Relaxed crystal structures

Na2UO4 (Pbam), relaxed in HSE06:
{"group": "Pbam", "cell": {"a": 5.713, "b": 9.794, "c": 3.493}, "sites": [["Na", "4g", 0.0569, 0.3168, 0], ["U", "2b", 0, 0, 0.5], ["O", "4g", 0.2096, 0.0548, 0], ["O", "4h", 0.1428, 0.8261, 0.5]]}

Ca2CeO4 (Pbam), relaxed in HSE06:
{"group": "Pbam", "cell": {"a": 5.8, "b": 9.958, "c": 3.5}, "sites": [["Ca", "4g", 0.0604, 0.3221, 0], ["Ce", "2b", 0, 0, 0.5], ["O", "4g", 0.2397, 0.0394, 0], ["O", "4h", 0.1521, 0.7993, 0.5]]}
